Relaxed point defects in Ca8Ta16O31 (Cm)

Each is one defect in a periodic cell, named by the atoms that it adds and removes. Nearby atoms may have rearranged, and its site needn't be the most stable one. Unless it was free, the lattice is the bulk crystal's, which may come from another functional.

Ta in place of one O atom (Ca16O61Ta33, charge +1), loosely relaxed in r2SCAN:
110
Lattice="10.0637 0 0.0005 0 11.6274 0 0.0006 0 11.9421" pbc="T T T"
Ca 0.982 5.814 0.026
Ca 6.031 5.813 0.03
Ca 0.406 -0.001 0.073
Ca 6.173 0.001 0.07
O 2.506 -0.001 1.391
O 5.095 1.493 1.597
O 0.029 4.344 1.643
O 5.078 4.345 1.633
O 0.03 7.283 1.643
O 5.078 7.282 1.632
O 5.095 10.134 1.597
O 7.636 0 1.687
O 10.032 1.523 1.656
O 2.574 2.933 1.663
O 7.607 2.909 1.717
O 2.554 5.814 1.655
O 7.591 5.813 1.672
O 2.574 8.694 1.663
O 7.608 8.718 1.717
O 10.032 10.104 1.656
Ta 4.223 -0.001 2.852
Ta 1.718 1.46 2.901
Ta 4.228 5.813 2.934
Ta 1.718 10.166 2.901
Ta 9.257 -0.001 2.98
Ta 6.757 1.456 2.988
Ta 4.227 2.904 2.994
Ta 9.252 2.915 3.039
Ta 1.731 4.361 2.972
Ta 6.759 4.363 2.991
Ta 9.261 5.813 2.953
Ta 1.731 7.266 2.972
Ta 6.759 7.264 2.991
Ta 4.227 8.723 2.994
Ta 9.253 8.711 3.039
Ta 6.757 10.17 2.988
O 2.573 0 4.16
O 2.58 5.814 4.248
O 7.594 0 4.286
O 0.054 1.423 4.316
O 5.039 1.414 4.287
O 2.552 2.878 4.258
O 7.577 2.905 4.309
O 0.044 4.387 4.33
O 5.055 4.378 4.315
O 7.603 5.813 4.28
O 0.044 7.239 4.33
O 5.055 7.248 4.315
O 2.553 8.749 4.258
O 7.577 8.722 4.31
O 0.055 10.204 4.316
O 5.04 10.213 4.287
Ca 0.964 2.891 5.911
Ca 5.99 2.902 5.916
Ca 0.965 8.736 5.911
Ca 5.989 8.725 5.916
Ca 4.043 0 5.951
Ca 9.123 -0.001 6.047
Ca 4.059 5.813 5.992
Ca 9.092 5.814 6.018
O 7.514 -0.001 7.648
O 5.01 1.457 7.589
O 10.041 1.472 7.644
O 2.407 2.957 7.646
O 5.002 4.335 7.583
O 9.997 4.319 7.594
O 2.457 5.812 7.6
O 5.003 7.291 7.584
O 9.997 7.308 7.594
O 2.408 8.668 7.646
O 5.009 10.17 7.589
O 10.041 10.154 7.643
O 7.484 2.903 7.666
O 7.483 8.723 7.666
Ta 5.836 0 8.901
Ta 3.289 1.522 8.909
Ta 3.295 4.389 8.919
Ta 8.322 4.362 8.936
Ta 0.78 5.813 8.88
Ta 5.849 5.813 8.873
Ta 3.295 7.238 8.919
Ta 8.321 7.263 8.934
Ta 3.288 10.105 8.909
Ta 0.861 -0.001 9.002
Ta 8.337 1.46 8.955
Ta 0.788 2.914 8.99
Ta 5.837 2.922 8.977
Ta 0.789 8.713 8.99
Ta 5.835 8.705 8.977
Ta 8.337 10.167 8.955
O 7.499 -0.001 10.222
O 2.484 2.978 10.24
O 2.445 5.813 10.203
O 7.484 5.812 10.225
O 2.484 8.648 10.24
O 9.982 1.478 10.318
O 7.479 2.913 10.271
O 5.012 4.405 10.264
O 10.016 4.413 10.28
O 5.011 7.22 10.264
O 10.015 7.213 10.279
O 7.479 8.711 10.271
O 9.981 10.148 10.317
O 4.969 1.361 10.366
O 4.969 10.264 10.366
Ta 3.314 -0.001 11.049
Ca 4.076 3.024 11.887
Ca 9.065 3.017 11.891
Ca 4.077 8.603 11.886
Ca 9.065 8.608 11.891

Ta in place of one O atom (Ca16O61Ta33, charge +3), loosely relaxed in r2SCAN:
110
Lattice="10.0637 0 0.0005 0 11.6274 0 0.0006 0 11.9421" pbc="T T T"
Ca 3.272 4.134 0.016
Ca 0.752 5.895 0.033
Ca 6.108 5.976 0
Ca 1.003 11.623 0.06
Ta 5.809 2.336 0.544
O 5.155 4.29 1.444
O 7.57 2.834 1.531
O 0.008 4.295 1.638
O 2.519 5.754 1.595
O 5.052 7.261 1.647
O 0.023 1.422 1.655
O 2.456 2.876 1.682
O 7.598 5.778 1.666
O 0.012 7.269 1.674
O 2.552 8.665 1.742
O 7.602 8.704 1.687
O 5.062 10.045 1.685
O 0.049 10.094 1.684
O 2.547 11.544 1.694
O 7.656 11.491 1.713
Ta 6.759 1.319 2.935
Ta 4.186 2.836 2.884
Ta 6.748 4.325 2.935
Ta 4.217 5.765 2.909
Ta 4.223 11.559 2.904
Ta 1.715 1.399 2.979
Ta 9.244 2.847 3.005
Ta 1.686 4.309 2.986
Ta 9.244 5.765 2.96
Ta 1.716 7.212 2.999
Ta 6.75 7.218 2.99
Ta 1.73 10.119 3.024
Ta 6.762 10.101 3.042
Ta 9.28 11.557 2.981
Ta 4.219 8.659 3.055
Ta 9.256 8.669 3.06
O 5.071 1.412 4.247
O 7.516 2.858 4.22
O 5.079 4.299 4.231
O 2.587 5.739 4.236
O 0.014 1.402 4.327
O 2.538 2.844 4.253
O 10.057 4.323 4.321
O 7.576 5.735 4.254
O 0.03 7.177 4.346
O 5.064 7.165 4.32
O 2.554 8.646 4.323
O 7.578 8.638 4.33
O 5.05 10.17 4.349
O 7.611 11.547 4.285
O 2.608 11.601 4.268
O 0.037 10.152 4.361
Ca 0.985 2.871 5.929
Ca 6 2.899 5.948
Ca 0.972 8.71 5.949
Ca 4.055 5.797 6.004
Ca 9.062 5.811 6.038
Ca 5.988 8.704 5.963
Ca 4.073 0.035 6.055
Ca 9.057 11.626 6.061
O 10.026 1.488 7.628
O 10.008 4.337 7.604
O 5.007 4.356 7.628
O 2.464 5.848 7.622
O 4.984 7.318 7.623
O 10 7.336 7.611
O 10.023 10.189 7.635
O 7.469 0.056 7.706
O 4.986 1.515 7.731
O 2.484 2.894 7.689
O 7.463 2.927 7.74
O 2.465 8.765 7.694
O 7.475 8.776 7.715
O 4.99 10.209 7.682
Ta 0.827 0.024 8.916
Ta 3.299 4.389 8.926
Ta 0.789 5.838 8.89
Ta 5.839 5.853 8.904
Ta 5.825 0.045 9.042
Ta 8.333 1.484 9.005
Ta 0.803 2.924 8.977
Ta 8.327 4.396 8.97
Ta 3.29 7.292 8.96
Ta 8.322 7.306 8.959
Ta 5.819 8.75 9.019
Ta 0.799 8.76 8.988
Ta 3.297 10.213 8.991
Ta 8.335 10.222 8.988
Ta 3.297 1.479 9.061
Ta 5.833 2.966 9.088
O 7.509 5.857 10.236
O 2.441 0.015 10.276
O 7.53 0.047 10.302
O 0.002 1.441 10.297
O 2.438 2.962 10.271
O 10.035 4.427 10.282
O 4.97 4.486 10.314
O 2.432 5.796 10.273
O 4.986 7.27 10.301
O 10.021 7.255 10.284
O 2.434 8.736 10.28
O 10.044 10.23 10.309
O 7.507 2.976 10.382
O 7.497 8.781 10.369
O 4.968 10.187 10.354
O 5.122 1.559 10.717
Ca 9.256 2.888 11.847
Ca 3.93 8.698 11.912
Ca 9.255 8.703 11.906
Ca 6.594 10.501 11.94

Ta in place of one O atom (Ca16O61Ta33, charge -1, atomic moments summing to 1.3 μB), loosely relaxed in r2SCAN:
110
Lattice="10.0637 0 0.0005 0 11.6274 0 0.0006 0 11.9421" pbc="T T T"
Ca 6.02 5.715 0.045
Ca 1.013 5.81 0.042
Ca 0.167 0.027 0.075
Ca 5.998 0.037 0.07
Ta 2.844 11.092 0.631
O 0.045 4.379 1.644
O 0.042 7.306 1.647
O 5.107 7.289 1.64
O 2.606 8.825 1.617
O 5.104 10.149 1.617
O 7.611 0.029 1.691
O 5.201 1.575 1.694
O 9.992 1.566 1.658
O 2.604 3.037 1.69
O 7.629 2.957 1.741
O 5.095 4.36 1.662
O 7.605 5.838 1.678
O 2.575 5.862 1.657
O 7.608 8.735 1.728
O 9.984 10.1 1.701
Ta 1.768 1.443 2.809
Ta 4.26 0.056 2.928
Ta 4.244 5.843 2.945
Ta 9.26 0.023 2.995
Ta 6.793 1.497 3.035
Ta 4.253 2.947 3.032
Ta 1.751 4.396 2.988
Ta 6.78 4.396 3.018
Ta 9.279 5.841 2.965
Ta 1.745 7.309 2.973
Ta 6.769 7.287 3.003
Ta 4.237 8.762 3.017
Ta 1.702 10.207 2.983
Ta 6.764 10.201 3.01
Ta 9.282 2.944 3.056
Ta 9.246 8.729 3.068
O 2.584 0.055 4.212
O 7.603 0.024 4.311
O 0.061 1.441 4.321
O 2.576 2.924 4.262
O 7.62 2.957 4.35
O 7.626 5.847 4.304
O 2.594 5.859 4.261
O 5.068 7.265 4.327
O 2.605 8.724 4.31
O 7.574 8.731 4.335
O 5.086 1.513 4.373
O 0.072 4.417 4.352
O 5.077 4.433 4.352
O 0.062 7.255 4.353
O 5.067 10.193 4.36
O 10.046 10.226 4.384
Ca 1.018 2.858 5.881
Ca 6.008 2.941 5.924
Ca 5.985 8.714 5.921
Ca 1.005 8.755 5.906
Ca 4.068 0.007 5.981
Ca 9.111 0.002 6.023
Ca 4.068 5.819 5.997
Ca 9.134 5.808 6.017
O 10.054 1.438 7.622
O 4.99 1.45 7.612
O 5.001 4.313 7.596
O 10.038 4.295 7.583
O 2.485 5.788 7.616
O 5.009 7.261 7.597
O 10.043 7.293 7.597
O 4.981 10.121 7.621
O 10.057 10.141 7.633
O 7.516 11.594 7.636
O 2.474 2.857 7.668
O 7.502 2.878 7.662
O 2.474 8.716 7.691
O 7.503 8.689 7.663
Ta 8.338 1.431 8.944
Ta 3.314 4.331 8.941
Ta 8.345 4.341 8.925
Ta 0.811 5.788 8.885
Ta 5.865 5.775 8.884
Ta 3.316 7.234 8.943
Ta 8.345 7.231 8.934
Ta 8.341 10.142 8.95
Ta 5.839 11.596 8.91
Ta 3.308 1.415 8.975
Ta 0.817 2.88 8.973
Ta 5.846 2.885 8.979
Ta 0.822 8.698 8.999
Ta 5.851 8.682 8.979
Ta 3.314 10.148 8.997
Ta 0.825 11.601 8.956
O 2.467 5.784 10.212
O 7.507 5.777 10.234
O 7.503 11.6 10.24
O 5.026 1.399 10.268
O 10.002 1.462 10.277
O 2.479 2.895 10.252
O 7.514 2.893 10.26
O 5.012 4.346 10.279
O 10.044 4.382 10.271
O 5.042 7.168 10.266
O 10.039 7.195 10.285
O 2.5 8.66 10.29
O 7.511 8.675 10.264
O 10.003 10.131 10.298
O 5.028 10.158 10.299
O 2.451 11.613 10.387
Ca 3.995 2.717 11.93
Ca 9.075 3.029 11.913
Ca 4.197 8.533 11.876
Ca 9.077 8.605 11.92

Ta in place of one O atom (Ca16O61Ta33, charge -3, atomic moments summing to 1.3 μB), loosely relaxed in r2SCAN:
110
Lattice="10.0637 0 0.0005 0 11.6274 0 0.0006 0 11.9421" pbc="T T T"
Ca 9.107 3.103 0.004
Ca 9.104 8.518 0
Ca 9.406 11.625 0.001
Ca 5.812 -0.001 0.094
Ca 1.064 5.813 0.08
Ca 5.979 5.814 0.074
Ta 2.471 11.625 0.54
O 9.966 1.547 1.647
O 9.965 10.073 1.644
O 5.2 1.579 1.662
O 7.624 2.936 1.74
O 2.591 3.039 1.715
O 0.05 4.369 1.677
O 5.091 4.351 1.667
O 2.577 5.81 1.71
O 7.601 5.809 1.69
O 0.05 7.253 1.674
O 5.09 7.269 1.668
O 2.59 8.581 1.713
O 7.623 8.683 1.738
O 5.199 10.042 1.661
O 7.622 11.624 1.651
Ta 4.19 11.625 2.783
Ta 1.745 1.448 2.877
Ta 1.747 10.176 2.872
Ta 6.779 1.459 3.02
Ta 4.241 2.914 3.046
Ta 1.744 4.37 3.04
Ta 6.772 4.363 3.028
Ta 4.248 5.81 2.986
Ta 9.272 5.812 2.999
Ta 1.745 7.25 3.04
Ta 6.773 7.256 3.027
Ta 4.241 8.707 3.045
Ta 6.779 10.161 3.019
Ta 9.278 11.623 2.995
Ta 9.265 2.915 3.072
Ta 9.265 8.706 3.071
O 2.589 11.624 4.154
O 2.604 2.929 4.332
O 2.602 5.81 4.329
O 7.619 5.81 4.331
O 2.604 8.693 4.33
O 7.604 11.623 4.308
O 0.007 1.415 4.372
O 5.082 1.456 4.354
O 7.598 2.916 4.359
O 0.045 4.391 4.396
O 5.087 4.395 4.381
O 0.046 7.23 4.397
O 5.088 7.226 4.378
O 7.599 8.703 4.356
O 0.009 10.206 4.371
O 5.082 10.166 4.352
Ca 1.005 2.844 5.896
Ca 5.998 2.907 5.926
Ca 5.999 8.718 5.924
Ca 1.005 8.78 5.893
Ca 4.084 11.626 5.92
Ca 9.112 -0.001 6.022
Ca 4.093 5.814 6.026
Ca 9.12 5.814 6.047
O 5.019 1.484 7.602
O 10.038 1.462 7.649
O 5.02 4.346 7.614
O 10.038 4.314 7.609
O 2.492 5.815 7.632
O 5.014 7.295 7.614
O 10.041 7.316 7.607
O 5.018 10.154 7.6
O 10.039 10.171 7.646
O 7.525 0.003 7.655
O 2.476 2.901 7.672
O 7.51 2.914 7.678
O 2.478 8.733 7.674
O 7.503 8.728 7.674
Ta 5.848 0.004 8.92
Ta 3.33 1.445 8.944
Ta 0.813 5.813 8.901
Ta 5.874 5.824 8.907
Ta 8.339 7.266 8.946
Ta 3.333 10.188 8.947
Ta 0.817 0.005 8.988
Ta 8.343 1.466 8.972
Ta 0.824 2.901 8.998
Ta 5.859 2.92 8.995
Ta 3.324 4.362 8.954
Ta 8.35 4.365 8.963
Ta 3.322 7.271 8.954
Ta 0.824 8.734 8.997
Ta 5.853 8.722 8.994
Ta 8.343 10.167 8.969
O 2.474 5.815 10.227
O 2.5 0.004 10.282
O 7.514 0.002 10.306
O 5.022 1.437 10.276
O 10.002 1.504 10.331
O 2.49 2.925 10.264
O 7.519 2.919 10.293
O 0.001 4.416 10.3
O 5.021 4.388 10.301
O 7.509 5.819 10.266
O 5.019 7.245 10.299
O 10.061 7.21 10.294
O 2.488 8.704 10.263
O 7.52 8.708 10.288
O 10.001 10.122 10.331
O 5.021 10.198 10.278
Ca 4.047 2.841 11.939
Ca 4.043 8.786 11.939

Ta in place of one O atom (Ca16O61Ta33, charge +2, atomic moments summing to 0.7 μB), loosely relaxed in r2SCAN:
110
Lattice="10.0637 0 0.0005 0 11.6274 0 0.0006 0 11.9421" pbc="T T T"
Ca 3.29 4.133 0.024
Ca 0.751 5.883 0.037
Ca 6.107 5.936 0.009
Ca 1 0.007 0.059
Ta 5.656 2.237 0.644
O 5.141 4.29 1.48
O 7.543 2.864 1.563
O 0.003 4.298 1.64
O 2.518 5.755 1.598
O 5.055 7.257 1.643
O 0.019 1.428 1.656
O 2.451 2.887 1.694
O 7.598 5.783 1.671
O 0.014 7.271 1.669
O 2.558 8.668 1.734
O 7.609 8.706 1.684
O 5.074 10.035 1.674
O 0.052 10.098 1.679
O 7.665 11.501 1.715
O 2.538 11.556 1.685
Ta 4.172 2.845 2.927
Ta 6.75 4.325 2.946
Ta 4.218 5.768 2.918
Ta 4.249 11.595 2.872
Ta 6.781 1.326 2.952
Ta 1.715 1.404 2.982
Ta 9.239 2.851 3.013
Ta 1.681 4.316 2.995
Ta 9.243 5.77 2.962
Ta 1.719 7.219 2.997
Ta 6.753 7.223 2.989
Ta 4.225 8.667 3.049
Ta 1.74 10.128 3.016
Ta 6.765 10.104 3.039
Ta 9.287 11.562 2.985
Ta 9.261 8.673 3.058
O 7.523 2.878 4.243
O 2.583 5.752 4.245
O 0.017 1.402 4.336
O 5.074 1.412 4.266
O 2.516 2.849 4.275
O 5.081 4.32 4.257
O 10.056 4.334 4.33
O 7.58 5.748 4.26
O 0.034 7.184 4.348
O 5.064 7.175 4.324
O 7.584 8.64 4.331
O 2.56 8.656 4.32
O 5.058 10.173 4.339
O 7.618 11.533 4.299
O 2.615 11.606 4.255
O 0.047 10.152 4.361
Ca 0.974 2.872 5.934
Ca 5.996 2.901 5.944
Ca 0.979 8.711 5.945
Ca 4.079 0.026 6.031
Ca 4.059 5.8 6.005
Ca 9.067 5.814 6.036
Ca 5.992 8.707 5.956
Ca 9.068 11.621 6.055
O 10.031 1.485 7.625
O 10.014 4.339 7.604
O 5.008 4.358 7.625
O 2.466 5.845 7.624
O 4.988 7.312 7.621
O 10.006 7.333 7.612
O 10.028 10.183 7.632
O 7.477 0.046 7.692
O 4.986 1.513 7.716
O 2.481 2.895 7.691
O 7.47 2.927 7.721
O 2.467 8.756 7.692
O 7.481 8.768 7.71
O 4.99 10.198 7.67
Ta 0.83 0.023 8.917
Ta 3.302 4.385 8.929
Ta 0.791 5.834 8.896
Ta 5.847 5.848 8.904
Ta 5.826 0.044 9.024
Ta 8.335 1.483 8.989
Ta 0.806 2.921 8.982
Ta 8.328 4.393 8.96
Ta 3.294 7.286 8.963
Ta 8.324 7.299 8.959
Ta 5.824 8.745 9.015
Ta 0.803 8.757 8.989
Ta 3.298 10.21 8.984
Ta 8.337 10.218 8.983
Ta 3.308 1.479 9.055
Ta 5.833 2.956 9.074
O 7.512 5.852 10.241
O 2.444 0.009 10.275
O 7.532 0.048 10.287
O 10.059 1.444 10.299
O 2.444 2.961 10.276
O 7.519 2.964 10.337
O 10.029 4.42 10.287
O 4.98 4.479 10.31
O 2.435 5.794 10.279
O 4.993 7.264 10.304
O 10.023 7.253 10.289
O 2.441 8.733 10.28
O 4.969 10.184 10.344
O 10.046 10.227 10.309
O 7.499 8.782 10.366
O 5.085 1.527 10.583
Ca 9.192 2.881 11.86
Ca 3.945 8.696 11.911
Ca 9.247 8.707 11.908
Ca 6.576 10.547 11.941

Ta in place of one O atom (Ca16O61Ta33, charge -2, atomic moments summing to 1.9 μB), loosely relaxed in r2SCAN:
110
Lattice="10.0637 0 0.0005 0 11.6274 0 0.0006 0 11.9421" pbc="T T T"
Ca 4.035 2.844 0.007
Ca 9.114 3.109 0.005
Ca 9.115 8.518 0.004
Ca 4.03 8.786 0.007
Ca 5.814 -0.001 0.089
Ca 1.067 5.814 0.088
Ca 5.98 5.815 0.083
Ta 2.447 -0.001 0.535
O 10.011 1.53 1.638
O 10.013 10.093 1.637
O 7.629 11.625 1.632
O 5.195 1.583 1.651
O 7.632 2.932 1.732
O 2.586 3.038 1.728
O 0.057 4.367 1.678
O 5.09 4.352 1.669
O 2.579 5.811 1.718
O 7.606 5.81 1.689
O 0.056 7.257 1.677
O 5.091 7.27 1.67
O 2.586 8.583 1.728
O 7.632 8.69 1.732
O 5.194 10.04 1.65
Ta 4.169 11.624 2.746
Ta 1.753 1.46 2.918
Ta 1.753 10.163 2.918
Ta 6.778 1.459 3.007
Ta 4.244 2.918 3.048
Ta 1.748 4.373 3.045
Ta 6.777 4.362 3.023
Ta 4.254 5.811 2.989
Ta 9.275 5.812 2.996
Ta 1.748 7.25 3.046
Ta 6.778 7.259 3.023
Ta 4.244 8.704 3.048
Ta 6.778 10.164 3.006
Ta 9.288 11.624 2.989
Ta 9.271 2.911 3.066
Ta 9.271 8.711 3.066
O 2.605 11.625 4.169
O 5.091 1.458 4.345
O 2.609 2.931 4.338
O 7.602 2.91 4.348
O 2.605 5.811 4.332
O 7.622 5.811 4.326
O 2.609 8.691 4.338
O 7.602 8.712 4.347
O 5.092 10.165 4.345
O 7.604 11.625 4.292
O 0.011 1.415 4.373
O 0.045 4.389 4.392
O 5.095 4.396 4.379
O 0.045 7.234 4.393
O 5.096 7.226 4.379
O 0.011 10.207 4.373
Ca 4.11 0 5.897
Ca 1.001 2.853 5.897
Ca 6.003 2.911 5.922
Ca 6.004 8.715 5.921
Ca 1.001 8.773 5.897
Ca 9.099 -0.001 6.013
Ca 4.094 5.813 6.025
Ca 9.126 5.814 6.036
O 5.006 1.485 7.61
O 10.043 1.46 7.646
O 5.017 4.345 7.623
O 10.035 4.319 7.613
O 2.493 5.816 7.637
O 5.016 7.286 7.624
O 10.036 7.312 7.611
O 5.005 10.147 7.61
O 10.042 10.172 7.644
O 7.522 0.002 7.658
O 2.47 2.902 7.679
O 7.505 2.919 7.683
O 2.471 8.729 7.679
O 7.503 8.714 7.683
Ta 5.839 0.002 8.915
Ta 0.816 5.815 8.902
Ta 5.863 5.816 8.924
Ta 0.821 0.002 8.973
Ta 3.317 1.455 8.953
Ta 8.342 1.467 8.967
Ta 0.818 2.905 8.998
Ta 5.851 2.919 8.999
Ta 3.32 4.363 8.959
Ta 8.346 4.374 8.957
Ta 3.32 7.269 8.958
Ta 8.344 7.257 8.956
Ta 0.819 8.727 8.996
Ta 5.85 8.714 8.999
Ta 3.318 10.177 8.954
Ta 8.342 10.165 8.967
O 2.471 5.816 10.231
O 2.487 0.003 10.275
O 7.507 0.002 10.302
O 5.014 1.43 10.274
O 10.004 1.489 10.322
O 2.486 2.923 10.264
O 7.522 2.923 10.288
O 5.015 4.385 10.305
O 10.056 4.417 10.296
O 7.506 5.816 10.27
O 5.014 7.245 10.305
O 10.056 7.212 10.294
O 2.484 8.707 10.264
O 7.523 8.707 10.287
O 10.005 10.14 10.322
O 5.014 10.2 10.274
Ca 9.354 0 11.929

O in place of one Ca atom (Ca15O63Ta32, charge +2), loosely relaxed in r2SCAN:
110
Lattice="10.0637 0 0.0005 0 11.6274 0 0.0006 0 11.9421" pbc="T T T"
Ca 6.01 5.828 0.002
Ca 5.854 11.625 0.04
O 10.012 1.481 1.597
O 5.101 1.611 1.648
O 0.021 4.355 1.601
O 5.05 4.374 1.64
O 2.543 5.845 1.643
O 0.043 7.313 1.621
O 0.013 10.178 1.61
O 7.426 0.021 1.663
O 2.418 0.091 1.73
O 2.601 2.871 1.668
O 7.575 2.945 1.686
O 7.573 5.836 1.662
O 5.051 7.324 1.656
O 7.608 8.717 1.714
O 2.602 8.811 1.728
O 5.144 10.096 1.704
Ta 9.159 0.001 2.881
Ta 1.57 1.444 2.903
Ta 6.711 1.55 2.917
Ta 1.724 4.363 2.926
Ta 9.261 5.834 2.918
Ta 4.207 5.859 2.921
Ta 4.247 2.96 2.973
Ta 9.221 2.954 2.975
Ta 6.744 4.414 2.972
Ta 1.732 7.303 2.965
Ta 6.746 7.261 2.981
Ta 9.278 8.736 2.996
Ta 6.733 10.091 2.961
Ta 1.715 10.244 2.987
Ta 4.22 8.794 3.063
O 7.464 0.041 4.169
O 9.982 1.456 4.238
O 2.555 2.845 4.183
O 7.535 2.911 4.24
O 2.559 5.809 4.221
O 0.037 4.39 4.277
O 5.033 4.385 4.281
O 7.614 5.827 4.266
O 5.049 7.248 4.312
O 0.035 7.251 4.29
O 2.516 8.731 4.313
O 7.597 8.726 4.259
O 10.044 10.23 4.28
O 2.228 0.159 4.381
O 4.919 1.37 4.387
O 5.16 10.113 4.541
Ta 3.918 11.494 5.196
Ca 0.982 2.879 5.868
Ca 5.998 2.902 5.948
Ca 0.94 8.716 5.91
Ca 4.064 5.818 5.997
Ca 9.121 5.8 6.017
Ca 6.093 8.592 5.985
Ca 9.048 11.617 5.957
O 3.016 11.518 6.97
O 0.002 1.439 7.522
O 10.056 10.141 7.546
O 5.138 1.485 7.563
O 2.517 2.918 7.558
O 7.548 2.892 7.647
O 0.002 4.302 7.556
O 5.056 4.331 7.571
O 2.522 5.793 7.611
O 5.054 7.247 7.6
O 10.061 7.281 7.582
O 2.512 8.644 7.589
O 5.15 10.065 7.578
O 7.576 11.596 7.617
O 7.568 8.682 7.69
Ta 3.396 1.42 8.748
Ta 3.399 10.142 8.766
Ta 0.839 11.602 8.797
Ta 8.389 1.428 8.923
Ta 0.867 2.871 8.909
Ta 3.351 4.333 8.898
Ta 8.391 4.338 8.924
Ta 0.846 5.788 8.867
Ta 5.89 5.787 8.89
Ta 3.351 7.24 8.923
Ta 0.869 8.708 8.936
Ta 8.392 10.151 8.945
Ta 5.905 11.598 8.852
Ta 5.899 2.889 8.957
Ta 8.394 7.239 8.953
Ta 5.903 8.685 8.987
O 2.537 11.604 10.049
O 2.545 2.826 10.146
O 0.057 1.4 10.232
O 5.013 1.388 10.202
O 7.558 2.878 10.237
O 0.037 4.353 10.25
O 2.493 5.777 10.189
O 7.541 5.778 10.231
O 2.548 8.744 10.181
O 0.061 10.19 10.246
O 5.018 10.194 10.222
O 7.525 11.611 10.222
O 5.041 4.352 10.264
O 0.037 7.225 10.268
O 5.035 7.228 10.285
O 7.564 8.701 10.271
Ca 4.081 2.868 11.812
Ca 9.127 2.897 11.82
Ca 0.985 5.817 11.926
Ca 9.147 8.733 11.855
Ca 4.089 8.753 11.88
Ca 1.07 11.61 11.872

O in place of one Ca atom (Ca15O63Ta32, charge +4), loosely relaxed in r2SCAN:
110
Lattice="10.0637 0 0.0005 0 11.6274 0 0.0006 0 11.9421" pbc="T T T"
Ca 5.872 11.622 0.033
O 0.03 1.449 1.648
O 0.079 4.309 1.613
O 2.578 5.808 1.633
O 7.619 5.806 1.645
O 0.082 7.305 1.612
O 0.032 10.165 1.649
O 5.141 1.569 1.71
O 2.659 2.776 1.734
O 7.626 2.897 1.715
O 5.093 4.324 1.656
O 5.093 7.288 1.656
O 7.628 8.715 1.714
O 2.663 8.84 1.735
O 5.143 10.04 1.706
O 7.443 11.621 1.693
O 2.428 11.618 1.751
Ta 1.777 4.321 2.938
Ta 4.239 5.806 2.905
Ta 9.312 5.806 2.905
Ta 1.777 7.292 2.937
Ta 9.191 11.621 2.908
Ta 1.666 1.384 2.991
Ta 6.749 1.528 2.974
Ta 4.31 2.912 3.034
Ta 9.288 2.914 2.993
Ta 6.801 4.381 2.967
Ta 6.802 7.23 2.966
Ta 4.313 8.701 3.033
Ta 9.29 8.698 2.993
Ta 6.749 10.082 2.972
Ta 1.667 10.229 2.991
O 2.594 2.814 4.234
O 2.593 5.808 4.199
O 7.661 5.807 4.245
O 2.6 8.806 4.233
O 7.503 11.619 4.193
O 0.013 1.408 4.276
O 7.612 2.902 4.257
O 0.088 4.378 4.271
O 5.08 4.39 4.278
O 0.092 7.236 4.27
O 5.081 7.221 4.276
O 7.614 8.71 4.255
O 0.014 10.205 4.274
O 5.024 1.395 4.506
O 5.026 10.207 4.498
O 2.643 11.618 4.458
Ta 4.153 11.619 5.712
Ca 0.975 2.902 5.898
Ca 6.059 3.001 5.923
Ca 6.062 8.613 5.921
Ca 0.978 8.714 5.898
Ca 4.039 5.808 5.996
Ca 9.135 5.808 6.009
Ca 9.069 11.621 5.979
O 4.97 1.361 7.318
O 4.969 10.263 7.306
O 2.676 11.626 7.268
O 10.029 1.478 7.538
O 10.03 10.139 7.537
O 2.467 2.938 7.592
O 7.515 2.906 7.639
O 5.016 4.341 7.56
O 10.028 4.317 7.572
O 2.479 5.81 7.598
O 5.016 7.277 7.559
O 10.029 7.3 7.572
O 2.468 8.681 7.592
O 7.516 8.712 7.638
O 7.535 11.623 7.581
Ta 3.329 1.453 8.784
Ta 3.329 10.167 8.782
Ta 0.822 11.623 8.786
Ta 5.85 11.624 8.792
Ta 8.347 1.445 8.906
Ta 0.821 2.898 8.933
Ta 5.85 2.905 8.919
Ta 3.315 4.357 8.899
Ta 8.347 4.355 8.918
Ta 0.805 5.808 8.864
Ta 5.853 5.808 8.861
Ta 3.317 7.261 8.898
Ta 8.348 7.263 8.917
Ta 0.821 8.72 8.932
Ta 5.851 8.712 8.918
Ta 8.347 10.172 8.906
O 2.498 11.623 10.056
O 0.007 1.404 10.222
O 4.983 1.402 10.172
O 2.516 2.864 10.176
O 7.498 2.886 10.225
O 5.016 4.361 10.24
O 2.467 5.81 10.173
O 7.493 5.809 10.198
O 5.017 7.257 10.241
O 7.498 8.731 10.225
O 2.517 8.755 10.173
O 0.008 10.213 10.222
O 4.983 10.215 10.17
O 7.463 11.622 10.169
O 10.046 4.377 10.252
O 10.047 7.24 10.252
Ca 4.088 2.86 11.833
Ca 9.101 2.887 11.823
Ca 9.102 8.73 11.821
Ca 4.088 8.756 11.831
Ca 0.984 5.807 11.917
Ca 6.019 5.808 11.926
Ca 1.056 11.624 11.88
